Relaxed structures from a DFT study of an ordered alloy with Y on 1 of 8 Al sites in AlN (P63mc); wurtzite structure, neutral Al7YN8 cell of symmetry P3m1, in shear on (10-10) along [-12-10]

They can include metastable forms, forms that only their symmetry keeps from distorting, and reference structures, such as a clean host or a free molecule. Many lattices were held, and may come from another functional.

The crystal with its guest (Al7YN8), relaxed in r2SCAN with the lattice free:
{"group": "P3m1", "cell": {"a": 6.397, "c": 5.073}, "sites": [["Al", "1a", 0, 0, 0.5074], ["Al", "3d", 0.0109, 0.5054, 0.4977], ["Al", "3d", 0.1685, 0.3371, 0.006], ["N", "1a", 0, 0, 0.1241], ["N", "1c", "2/3", "1/3", 0.5572], ["N", "3d", 0.0366, 0.5183, 0.1316], ["N", "3d", 0.1657, 0.3315, 0.6272], ["Y", "1c", "2/3", "1/3", 0.0077]]}

The crystal with its guest (7 Al, 8 N and 1 Y atoms), relaxed in r2SCAN with its shear strain held at 1.4% and its other strains free:
16
Lattice="-0.0053 5.0726 0 -3.1203 0.0004 5.5419 3.2754 0.0004 5.5419" pbc="T T T"
Al -0.027 2.548 1.874
N -0.152 4.407 1.942
N 0.06 1.891 3.697
Al 0.025 5.043 3.679
N -1.554 4.405 4.415
Al -1.543 2.548 4.558
Al 1.655 2.499 4.619
N 1.643 4.444 4.619
N 1.694 1.892 6.455
N -1.501 2.246 6.465
Y -1.495 5.033 6.464
Al 1.69 5.043 6.487
Al 0.154 2.549 7.423
N 0.275 4.403 7.498
N 0.12 1.891 9.244
Al 0.138 5.043 9.231

The crystal with its guest (7 Al, 8 N and 1 Y atoms), relaxed in r2SCAN with its shear strain held at 3.5% and its other strains free:
16
Lattice="-0.0124 5.0711 0 -2.9996 0.0033 5.5489 3.3874 0.0033 5.5489" pbc="T T T"
Al 0.011 2.549 1.872
N -0.115 4.412 1.936
N 0.139 1.893 3.696
Al 0.092 5.043 3.675
N -1.483 4.405 4.42
Al -1.457 2.55 4.563
Al 1.736 2.501 4.627
N 1.709 4.445 4.631
N 1.834 1.895 6.464
N -1.351 2.249 6.47
Y -1.337 5.034 6.465
Al 1.825 5.045 6.497
Al 0.307 2.551 7.439
N 0.424 4.403 7.52
Al 0.319 5.046 9.249
N 0.313 1.895 9.258

The crystal with its guest (7 Al, 8 N and 1 Y atoms), relaxed in r2SCAN with its shear strain held at 7% and its other strains free:
16
Lattice="-0.0258 5.0654 0 -2.7912 0.0127 5.5716 3.5669 0.0127 5.5716" pbc="T T T"
Al 0.076 2.549 1.874
N -0.048 4.419 1.931
N 0.269 1.898 3.7
Al 0.203 5.044 3.672
N -1.364 4.406 4.434
Al -1.311 2.553 4.579
Al 1.867 2.505 4.654
N 1.81 4.449 4.671
N 2.063 1.905 6.491
N -1.098 2.258 6.484
Y -1.066 5.036 6.466
Al 2.047 5.051 6.533
Al 0.559 2.56 7.483
N 0.667 4.407 7.576
N 0.633 1.908 9.299
Al 0.615 5.056 9.298

The crystal with its guest (7 Al, 8 N and 1 Y atoms), relaxed in r2SCAN with its shear strain held at 10.5% and its other strains free:
16
Lattice="-0.0411 5.0572 0 -2.5743 0.0279 5.6043 3.7378 0.0279 5.6043" pbc="T T T"
Al 0.142 2.551 1.879
N 0.022 4.426 1.932
N 0.399 1.906 3.707
Al 0.313 5.046 3.671
N -1.243 4.408 4.457
Al -1.164 2.559 4.602
Al 1.99 2.514 4.695
N 1.903 4.457 4.729
N 2.289 1.922 6.53
N -0.84 2.272 6.504
Y -0.791 5.039 6.466
Al 2.265 5.061 6.584
Al 0.808 2.575 7.542
N 0.905 4.418 7.651
N 0.949 1.929 9.355
Al 0.907 5.072 9.364

The crystal with its guest (7 Al, 8 N and 1 Y atoms), relaxed in r2SCAN with its shear strain held at 14% and its other strains free:
16
Lattice="-0.0545 5.0457 0 -2.3545 0.0399 5.6377 3.9058 0.0399 5.6377" pbc="T T T"
Al 0.21 2.548 1.885
N 0.093 4.427 1.933
N 0.528 1.912 3.711
Al 0.422 5.043 3.666
N -1.118 4.408 4.485
Al -1.015 2.562 4.628
Al 2.111 2.518 4.74
N 1.994 4.459 4.791
N -0.578 2.282 6.522
Y -0.508 5.036 6.463
N 2.515 1.932 6.569
Al 2.488 5.062 6.637
Al 1.059 2.582 7.604
N 1.142 4.423 7.724
N 1.266 1.944 9.413
Al 1.201 5.081 9.431

The crystal with its guest (7 Al, 8 N and 1 Y atoms), relaxed in r2SCAN with its shear strain held at 17.5% and its other strains free:
16
Lattice="-0.0619 5.0317 0 -2.133 0.0493 5.6714 4.0722 0.0493 5.6714" pbc="T T T"
Al 0.281 2.544 1.891
N 0.167 4.422 1.939
N 0.66 1.913 3.713
Al 0.536 5.034 3.662
N -0.986 4.403 4.519
Al -0.862 2.559 4.655
Al 2.232 2.519 4.786
N 2.096 4.46 4.854
N -0.311 2.286 6.537
Y -0.224 5.025 6.458
N 2.745 1.941 6.607
Al 2.718 5.059 6.692
Al 1.311 2.586 7.666
N 1.381 4.426 7.798
N 1.584 1.956 9.469
Al 1.502 5.084 9.498

The crystal with its guest (7 Al, 8 N and 1 Y atoms), relaxed in r2SCAN with its shear strain held at 21% and its other strains free:
16
Lattice="-0.0611 5.0149 0 -1.912 0.0503 5.7049 4.239 0.0503 5.7049" pbc="T T T"
Al 0.356 2.534 1.899
N 0.24 4.409 1.952
N 0.796 1.909 3.713
Al 0.658 5.017 3.66
N -0.846 4.393 4.561
Al -0.708 2.548 4.681
Al 2.358 2.511 4.834
N 2.215 4.449 4.912
N -0.039 2.282 6.547
Y 0.056 5.002 6.46
N 2.983 1.938 6.643
Al 2.957 5.043 6.743
Al 1.569 2.576 7.728
N 1.625 4.418 7.865
N 1.907 1.953 9.521
Al 1.815 5.068 9.56

The crystal with its guest (7 Al, 8 N and 1 Y atoms), relaxed in r2SCAN with its shear strain held at 28% and its other strains free:
16
Lattice="-0.0282 4.9796 0 -1.472 0.0311 5.761 4.5746 0.0311 5.761" pbc="T T T"
Al 0.54 2.497 1.901
N 0.401 4.356 1.994
N 1.058 1.885 3.688
Al 0.923 4.965 3.661
Al -0.407 2.511 4.718
N -0.539 4.366 4.663
Al 2.586 2.47 4.94
N 2.499 4.407 4.991
N 0.559 2.255 6.535
Y 0.615 4.923 6.48
N 3.502 1.905 6.704
Al 3.479 4.98 6.816
Al 2.125 2.53 7.844
N 2.149 4.379 7.97
N 2.546 1.918 9.614
Al 2.474 5.004 9.657

The crystal with its guest (7 Al, 8 N and 1 Y atoms), relaxed in r2SCAN with its shear strain held at 24.5% and its other strains free:
16
Lattice="-0.0504 4.9959 0 -1.6923 0.0452 5.7359 4.4071 0.0452 5.7359" pbc="T T T"
Al 0.438 2.518 1.903
N 0.315 4.387 1.97
N 0.932 1.901 3.706
Al 0.787 4.993 3.659
N -0.694 4.38 4.609
Al -0.552 2.532 4.705
Al 2.483 2.495 4.883
N 2.351 4.431 4.96
Y 0.333 4.965 6.468
N 0.245 2.271 6.55
N 3.231 1.927 6.675
Al 3.207 5.016 6.787
Al 1.837 2.557 7.787
N 1.879 4.402 7.926
N 2.233 1.941 9.57
Al 2.14 5.041 9.617

The crystal with its guest (Al7YN8), relaxed in PBEsol with the lattice free:
{"group": "P3m1", "cell": {"a": 6.408, "c": 5.071}, "sites": [["Al", "1a", 0, 0, 0.5072], ["Al", "3d", 0.0107, 0.5054, 0.4986], ["Al", "3d", 0.1682, 0.3363, 0.0059], ["N", "1a", 0, 0, 0.1235], ["N", "1c", "2/3", "1/3", 0.5592], ["N", "3d", 0.0354, 0.5177, 0.1309], ["N", "3d", 0.1656, 0.3313, 0.6265], ["Y", "1c", "2/3", "1/3", 0.008]]}

The crystal with its guest (7 Al, 8 N and 1 Y atoms), relaxed in PBEsol with its shear strain held at 1.4% and its other strains free:
16
Lattice="-0.005 5.0707 0 -3.1255 0.0005 5.5513 3.2809 0.0005 5.5513" pbc="T T T"
Al -0.027 2.543 1.877
N -0.147 4.41 1.942
N 0.062 1.894 3.704
Al 0.03 5.041 3.688
N -1.556 4.407 4.429
Al -1.545 2.543 4.566
Al 1.658 2.499 4.627
N 1.646 4.445 4.627
N 1.697 1.894 6.465
N -1.503 2.235 6.476
Y -1.498 5.03 6.475
Al 1.693 5.041 6.493
Al 0.154 2.543 7.435
N 0.27 4.405 7.507
Al 0.136 5.041 9.248
N 0.12 1.894 9.26

The crystal with its guest (7 Al, 8 N and 1 Y atoms), relaxed in PBEsol with its shear strain held at 3.5% and its other strains free:
16
Lattice="-0.012 5.069 0 -3.0045 0.0032 5.5585 3.393 0.0032 5.5585" pbc="T T T"
Al 0.011 2.543 1.875
N -0.11 4.413 1.937
N 0.141 1.896 3.703
Al 0.098 5.042 3.684
N -1.485 4.408 4.434
Al -1.459 2.544 4.572
Al 1.739 2.501 4.635
N 1.711 4.446 4.639
N 1.838 1.897 6.474
N -1.352 2.238 6.48
Y -1.34 5.031 6.476
Al 1.828 5.043 6.505
Al 0.306 2.545 7.451
N 0.418 4.405 7.529
N 0.314 1.898 9.275
Al 0.317 5.044 9.267

The crystal with its guest (7 Al, 8 N and 1 Y atoms), relaxed in PBEsol with its shear strain held at 7% and its other strains free:
16
Lattice="-0.0256 5.063 0 -2.7951 0.0129 5.5821 3.572 0.0129 5.5821" pbc="T T T"
Al 0.076 2.543 1.877
N -0.044 4.42 1.933
N 0.273 1.902 3.706
Al 0.209 5.042 3.682
N -1.365 4.408 4.449
Al -1.313 2.547 4.588
Al 1.869 2.505 4.664
N 1.812 4.45 4.68
N 2.069 1.908 6.502
N -1.097 2.247 6.496
Y -1.071 5.032 6.479
Al 2.05 5.048 6.54
Al 0.558 2.554 7.496
N 0.661 4.409 7.587
N 0.635 1.911 9.317
Al 0.614 5.054 9.317

The crystal with its guest (7 Al, 8 N and 1 Y atoms), relaxed in PBEsol with its shear strain held at 10.5% and its other strains free:
16
Lattice="-0.0412 5.0538 0 -2.5778 0.026 5.6146 3.7433 0.026 5.6146" pbc="T T T"
Al 0.142 2.543 1.882
N 0.025 4.426 1.934
N 0.404 1.909 3.712
Al 0.319 5.042 3.682
N -1.245 4.408 4.472
Al -1.165 2.552 4.612
Al 1.991 2.512 4.705
N 1.902 4.456 4.739
N 2.297 1.921 6.54
N -0.837 2.259 6.515
Y -0.796 5.032 6.479
Al 2.268 5.054 6.591
Al 0.807 2.565 7.555
N 0.898 4.416 7.66
N 0.952 1.929 9.373
Al 0.906 5.067 9.382

The crystal with its guest (7 Al, 8 N and 1 Y atoms), relaxed in PBEsol with its shear strain held at 14% and its other strains free:
16
Lattice="-0.0548 5.0418 0 -2.3556 0.0409 5.6493 3.9095 0.0409 5.6493" pbc="T T T"
Al 0.211 2.542 1.888
N 0.098 4.428 1.936
N 0.535 1.915 3.716
Al 0.43 5.038 3.678
N -1.118 4.408 4.502
Al -1.016 2.555 4.638
Al 2.109 2.518 4.752
N 1.991 4.462 4.806
N -0.572 2.271 6.531
Y -0.512 5.032 6.476
N 2.523 1.937 6.58
Al 2.491 5.06 6.646
Al 1.056 2.576 7.618
N 1.134 4.426 7.738
N 1.268 1.948 9.432
Al 1.2 5.079 9.452

The crystal with its guest (7 Al, 8 N and 1 Y atoms), relaxed in PBEsol with its shear strain held at 17.5% and its other strains free:
16
Lattice="-0.0634 5.0261 0 -2.1312 0.0503 5.6848 4.0736 0.0503 5.6848" pbc="T T T"
Al 0.282 2.537 1.895
N 0.172 4.422 1.943
N 0.668 1.917 3.718
Al 0.546 5.027 3.674
N -0.986 4.403 4.537
Al -0.863 2.551 4.667
Al 2.227 2.516 4.802
N 2.088 4.46 4.874
N -0.303 2.276 6.546
Y -0.228 5.02 6.472
N 2.753 1.945 6.619
Al 2.719 5.053 6.702
Al 1.308 2.579 7.684
N 1.371 4.427 7.814
N 1.587 1.959 9.49
Al 1.5 5.079 9.521

The crystal with its guest (7 Al, 8 N and 1 Y atoms), relaxed in PBEsol with its shear strain held at 21% and its other strains free:
16
Lattice="-0.0618 5.0074 0 -1.9093 0.0506 5.7164 4.2402 0.0506 5.7164" pbc="T T T"
Al 0.357 2.525 1.902
N 0.243 4.406 1.954
N 0.805 1.913 3.716
Al 0.672 5.006 3.67
N -0.843 4.391 4.58
Al -0.708 2.539 4.693
Al 2.35 2.506 4.85
N 2.206 4.449 4.928
Y 0.054 4.994 6.473
N -0.027 2.271 6.553
N 2.991 1.941 6.651
Al 2.958 5.033 6.747
Al 1.565 2.566 7.744
N 1.616 4.417 7.88
N 1.91 1.955 9.541
Al 1.816 5.061 9.582

The crystal with its guest (7 Al, 8 N and 1 Y atoms), relaxed in PBEsol with its shear strain held at 28% and its other strains free:
16
Lattice="-0.0226 4.9664 0 -1.4648 0.0263 5.7685 4.5727 0.0263 5.7685" pbc="T T T"
Al 0.545 2.483 1.907
N 0.407 4.347 2.003
N 1.071 1.884 3.691
Al 0.952 4.94 3.677
Al -0.409 2.493 4.732
N -0.532 4.358 4.687
Al 2.57 2.453 4.957
N 2.494 4.402 5.002
N 0.584 2.241 6.531
Y 0.619 4.907 6.493
N 3.517 1.903 6.7
Al 3.488 4.953 6.8
Al 2.126 2.509 7.854
N 2.147 4.367 7.973
N 2.549 1.91 9.625
Al 2.486 4.981 9.664

The crystal with its guest (7 Al, 8 N and 1 Y atoms), relaxed in PBEsol with its shear strain held at 26.25% and its other strains free:
16
Lattice="-0.0396 4.9752 0 -1.577 0.0377 5.759 4.4906 0.0377 5.759" pbc="T T T"
Al 0.485 2.495 1.907
N 0.356 4.366 1.987
N 1.011 1.896 3.7
Al 0.879 4.96 3.672
Al -0.476 2.507 4.727
N -0.61 4.368 4.655
Al 2.529 2.472 4.927
N 2.419 4.416 4.993
N 0.411 2.252 6.547
Y 0.471 4.933 6.487
N 3.371 1.919 6.692
Al 3.341 4.979 6.797
Al 1.972 2.528 7.831
N 2.001 4.385 7.96
N 2.398 1.928 9.608
Al 2.315 5.008 9.653

The crystal with its guest (7 Al, 8 N and 1 Y atoms), relaxed in PBEsol with its shear strain held at 24.5% and its other strains free:
16
Lattice="-0.0489 4.9859 0 -1.6876 0.0446 5.7461 4.407 0.0446 5.7461" pbc="T T T"
Al 0.44 2.507 1.906
N 0.318 4.381 1.974
N 0.944 1.903 3.707
Al 0.808 4.977 3.671
N -0.689 4.376 4.629
Al -0.552 2.519 4.717
Al 2.472 2.486 4.9
N 2.344 4.429 4.976
Y 0.333 4.956 6.481
N 0.261 2.26 6.552
N 3.241 1.929 6.68
Al 3.21 5.001 6.785
Al 1.833 2.544 7.802
N 1.87 4.398 7.936
N 2.237 1.941 9.587
Al 2.146 5.03 9.633

The crystal with its guest (Al7YN8), relaxed in RPBE with the lattice free:
{"group": "P3m1", "cell": {"a": 6.479, "c": 5.141}, "sites": [["Al", "1c", "2/3", "1/3", 0.4928], ["Al", "3d", 0.1613, 0.3226, 0.5025], ["Al", "3d", 0.3294, 0.1647, 0.9941], ["N", "1b", "1/3", "2/3", 0.4403], ["N", "1c", "2/3", "1/3", 0.8758], ["N", "3d", 0.149, 0.298, 0.8688], ["N", "3d", 0.3351, 0.1676, 0.3729], ["Y", "1b", "1/3", "2/3", 0.9926]]}

The crystal with its guest (7 Al, 8 N and 1 Y atoms), relaxed in RPBE with its shear strain held at 1.4% and its other strains free:
16
Lattice="-0.0043 5.1405 0 -3.1603 0.0004 5.6126 3.3174 0.0004 5.6126" pbc="T T T"
Al -0.026 2.583 1.898
N -0.148 4.469 1.964
N 0.062 1.917 3.744
Al 0.026 5.111 3.726
N -1.573 4.466 4.479
Al -1.562 2.583 4.617
Al 1.677 2.533 4.678
N 1.666 4.502 4.678
N 1.716 1.917 6.538
N -1.52 2.263 6.547
Y -1.515 5.103 6.547
Al 1.712 5.11 6.57
Al 0.156 2.583 7.517
N 0.273 4.464 7.589
Al 0.142 5.11 9.348
N 0.123 1.917 9.362

The crystal with its guest (7 Al, 8 N and 1 Y atoms), relaxed in RPBE with its shear strain held at 3.5% and its other strains free:
16
Lattice="-0.0104 5.1391 0 -3.0385 0.0026 5.6192 3.4312 0.0026 5.6192" pbc="T T T"
Al 0.013 2.583 1.896
N -0.111 4.472 1.958
N 0.142 1.919 3.743
Al 0.095 5.111 3.722
N -1.5 4.467 4.483
Al -1.473 2.584 4.622
Al 1.762 2.535 4.685
N 1.735 4.504 4.689
N 1.859 1.92 6.546
Y -1.356 5.103 6.548
N -1.369 2.265 6.552
Al 1.849 5.112 6.58
Al 0.311 2.585 7.532
N 0.423 4.463 7.61
N 0.32 1.92 9.375
Al 0.327 5.112 9.365

The crystal with its guest (7 Al, 8 N and 1 Y atoms), relaxed in RPBE with its shear strain held at 7% and its other strains free:
16
Lattice="-0.0218 5.1337 0 -2.8283 0.0104 5.6412 3.6139 0.0104 5.6412" pbc="T T T"
Al 0.08 2.583 1.897
N -0.045 4.478 1.955
N 0.276 1.923 3.747
Al 0.209 5.111 3.721
N -1.377 4.466 4.499
Al -1.323 2.587 4.637
Al 1.898 2.538 4.711
N 1.842 4.506 4.726
N 2.093 1.928 6.571
N -1.113 2.273 6.567
Y -1.086 5.103 6.552
Al 2.075 5.116 6.614
Al 0.568 2.592 7.573
N 0.671 4.466 7.664
N 0.646 1.93 9.414
Al 0.631 5.12 9.412

The crystal with its guest (7 Al, 8 N and 1 Y atoms), relaxed in RPBE with its shear strain held at 10.5% and its other strains free:
16
Lattice="-0.0345 5.1252 0 -2.6107 0.0209 5.6727 3.7891 0.0209 5.6727" pbc="T T T"
Al 0.148 2.582 1.902
N 0.025 4.482 1.957
Al 0.322 5.111 3.721
N 0.409 1.928 3.753
N -1.252 4.465 4.522
Al 2.027 2.543 4.75
Al -1.172 2.59 4.66
N 1.942 4.509 4.78
N 2.324 1.938 6.608
N -0.852 2.282 6.586
Y -0.81 5.101 6.555
Al 2.299 5.12 6.662
Al 0.824 2.6 7.63
N 0.913 4.47 7.735
N 0.969 1.944 9.467
Al 0.93 5.128 9.475

The crystal with its guest (7 Al, 8 N and 1 Y atoms), relaxed in RPBE with its shear strain held at 14% and its other strains free:
16
Lattice="-0.0461 5.1142 0 -2.3879 0.0336 5.7078 3.9591 0.0336 5.7078" pbc="T T T"
Al 0.218 2.581 1.909
N 0.098 4.484 1.961
Al 0.434 5.108 3.719
N 0.542 1.933 3.758
N -1.124 4.464 4.552
Al -1.019 2.592 4.686
Al 2.152 2.549 4.794
N 2.038 4.513 4.845
N 2.555 1.951 6.648
N -0.586 2.291 6.605
Y -0.526 5.098 6.555
Al 2.524 5.125 6.718
Al 1.079 2.61 7.693
N 1.155 4.477 7.812
N 1.291 1.96 9.526
Al 1.23 5.138 9.545

The crystal with its guest (7 Al, 8 N and 1 Y atoms), relaxed in RPBE with its shear strain held at 17.5% and its other strains free:
16
Lattice="-0.0532 5.1006 0 -2.163 0.0429 5.7423 4.127 0.0429 5.7423" pbc="T T T"
Al 0.291 2.578 1.914
N 0.173 4.481 1.966
Al 0.55 5.101 3.714
N 0.676 1.935 3.759
N -0.989 4.46 4.587
Al -0.864 2.59 4.712
Al 2.275 2.549 4.842
N 2.139 4.512 4.91
N -0.315 2.296 6.62
Y -0.237 5.088 6.551
N 2.788 1.958 6.687
Al 2.757 5.122 6.774
Al 1.336 2.614 7.757
N 1.399 4.48 7.888
N 1.614 1.97 9.583
Al 1.534 5.141 9.614

The crystal with its guest (7 Al, 8 N and 1 Y atoms), relaxed in RPBE with its shear strain held at 21% and its other strains free:
16
Lattice="-0.0535 5.084 0 -1.9384 0.0449 5.7767 4.2951 0.0449 5.7767" pbc="T T T"
Al 0.367 2.568 1.92
N 0.249 4.467 1.977
Al 0.671 5.084 3.71
N 0.811 1.931 3.758
N -0.848 4.451 4.627
Al -0.708 2.581 4.739
Al 2.399 2.543 4.891
N 2.255 4.503 4.972
N -0.038 2.292 6.631
Y 0.051 5.065 6.551
N 3.027 1.957 6.724
Al 2.999 5.107 6.829
Al 1.598 2.605 7.821
N 1.646 4.472 7.959
N 1.939 1.969 9.639
Al 1.847 5.128 9.68

The crystal with its guest (7 Al, 8 N and 1 Y atoms), relaxed in RPBE with its shear strain held at 28% and its other strains free:
16
Lattice="-0.0238 5.049 0 -1.4919 0.0275 5.8361 4.6341 0.0275 5.8361" pbc="T T T"
Al 0.556 2.533 1.921
N 0.417 4.415 2.015
N 1.069 1.908 3.733
Al 0.931 5.036 3.707
N -0.542 4.425 4.729
Al -0.41 2.546 4.773
Al 2.621 2.505 5.002
N 2.532 4.464 5.058
N 0.571 2.267 6.619
Y 0.626 4.987 6.565
N 3.553 1.927 6.793
Al 3.529 5.049 6.914
Al 2.162 2.562 7.946
N 2.178 4.435 8.073
N 2.577 1.936 9.742
Al 2.506 5.065 9.787

The crystal with its guest (7 Al, 8 N and 1 Y atoms), relaxed in RPBE with its shear strain held at 24.5% and its other strains free:
16
Lattice="-0.045 5.0651 0 -1.7151 0.0404 5.8093 4.4646 0.0404 5.8093" pbc="T T T"
Al 0.451 2.553 1.925
N 0.326 4.446 1.993
Al 0.797 5.063 3.706
N 0.947 1.923 3.751
N -0.697 4.438 4.674
Al -0.553 2.565 4.761
Al 2.522 2.528 4.944
N 2.387 4.485 5.024
N 0.249 2.282 6.634
Y 0.335 5.029 6.556
N 3.277 1.947 6.761
Al 3.252 5.082 6.878
Al 1.868 2.587 7.885
N 1.901 4.457 8.024
N 2.265 1.957 9.692
Al 2.172 5.101 9.741
